Relaxed structures: F-43m ZnS(110) on C2/m As2Te3(100)

6 cells of ZnS(110) on 3 of As2Te3(100), with [001] along [011]; the film is strained by +3.6% and −4.6% in the plane and +0.4% along its normal. The learned potential PET-MAD placed the film on the substrate, for up to three pairs of terminations. DFT then relaxed up to 6 Å on each side of the interface, with the rest of the substrate held and the rest of the film rigid, and the same atoms of each slab alone.

The strained slab of F-43m ZnS(110) alone (60 S and 60 Zn atoms), relaxed in r2SCAN+rVV10:
120
Lattice="4.0217 10.0225 0 -12.0649 0 0 0 0 30.72" pbc="T T F"
S -6.539 0.916 6.655
S -9.889 2.586 6.656
S -1.175 4.256 6.657
S -4.526 5.927 6.655
S -7.877 7.599 6.656
S 0.835 9.269 6.656
Zn -4.383 1.046 7.234
Zn -7.734 2.717 7.234
Zn 0.98 4.386 7.235
Zn -2.371 6.058 7.235
Zn -5.722 7.728 7.234
Zn 2.99 9.398 7.233
Zn -10.299 1.426 8.609
Zn -1.587 3.095 8.609
Zn -4.937 4.767 8.608
Zn -8.287 6.438 8.608
Zn 0.427 8.108 8.608
Zn -2.926 9.778 8.608
S -0.49 1.008 8.716
S -3.843 2.679 8.716
S -7.192 4.35 8.716
S 1.522 6.02 8.716
S -1.829 7.691 8.716
S -5.182 9.361 8.716
S -6.523 0.992 10.58
Zn -4.259 1.4 10.624
S -9.875 2.663 10.581
Zn -7.61 3.071 10.624
S -1.162 4.332 10.58
Zn 1.103 4.742 10.624
S -4.512 6.003 10.58
Zn -2.248 6.412 10.624
S -7.863 7.674 10.579
Zn -5.599 8.083 10.623
S 0.85 9.344 10.581
Zn 3.114 9.753 10.624
S -0.486 1.01 12.503
Zn -10.294 1.415 12.503
S -3.837 2.681 12.503
Zn -1.581 3.086 12.503
S -7.188 4.351 12.503
Zn -4.932 4.756 12.503
S 1.525 6.021 12.503
Zn -8.283 6.427 12.503
S -1.826 7.692 12.503
Zn 0.43 8.097 12.503
S -5.178 9.362 12.503
Zn -2.921 9.767 12.503
S -6.518 1.01 14.409
Zn -4.262 1.415 14.409
S -9.869 2.681 14.409
Zn -7.613 3.086 14.409
S -1.156 4.351 14.409
Zn 1.1 4.756 14.409
S -4.507 6.021 14.409
Zn -2.251 6.427 14.409
S -7.859 7.692 14.409
Zn -5.602 8.097 14.409
S 0.855 9.362 14.409
Zn 3.111 9.767 14.409
S -0.486 1.01 16.315
Zn -10.294 1.415 16.315
S -3.837 2.681 16.315
Zn -1.581 3.086 16.315
S -7.188 4.351 16.315
Zn -4.932 4.756 16.315
S 1.525 6.021 16.315
Zn -8.283 6.427 16.315
S -1.826 7.692 16.315
Zn 0.43 8.097 16.315
S -5.178 9.362 16.315
Zn -2.921 9.767 16.315
S -6.518 1.01 18.221
Zn -4.262 1.415 18.221
S -9.869 2.681 18.221
Zn -7.613 3.086 18.221
S -1.156 4.351 18.221
Zn 1.1 4.756 18.221
S -4.507 6.021 18.221
Zn -2.251 6.427 18.221
S -7.859 7.692 18.221
Zn -5.602 8.097 18.221
S 0.855 9.362 18.221
Zn 3.111 9.767 18.221
S -0.49 0.993 20.145
Zn -10.29 1.403 20.097
S -3.841 2.664 20.145
Zn -1.577 3.074 20.097
S -7.192 4.334 20.145
Zn -4.928 4.744 20.097
S 1.521 6.004 20.145
Zn -8.279 6.415 20.097
S -1.83 7.675 20.145
Zn 0.434 8.085 20.097
S -5.182 9.345 20.145
Zn -2.917 9.756 20.097
S -6.518 1.011 22.006
S -9.87 2.682 22.006
S -1.156 4.352 22.006
S -4.507 6.022 22.006
S -7.859 7.693 22.006
S 0.855 9.363 22.006
Zn -4.262 1.428 22.115
Zn -7.613 3.099 22.115
Zn 1.1 4.769 22.115
Zn -2.251 6.44 22.115
Zn -5.602 8.11 22.115
Zn 3.111 9.78 22.115
Zn -10.401 1.048 23.486
Zn -1.687 2.718 23.486
Zn -5.039 4.388 23.486
Zn -8.39 6.059 23.486
Zn 0.323 7.729 23.486
Zn -3.028 9.4 23.486
S -0.493 0.916 24.065
S -3.844 2.587 24.065
S -7.196 4.257 24.065
S 1.518 5.927 24.065
S -1.834 7.598 24.065
S -5.185 9.268 24.065
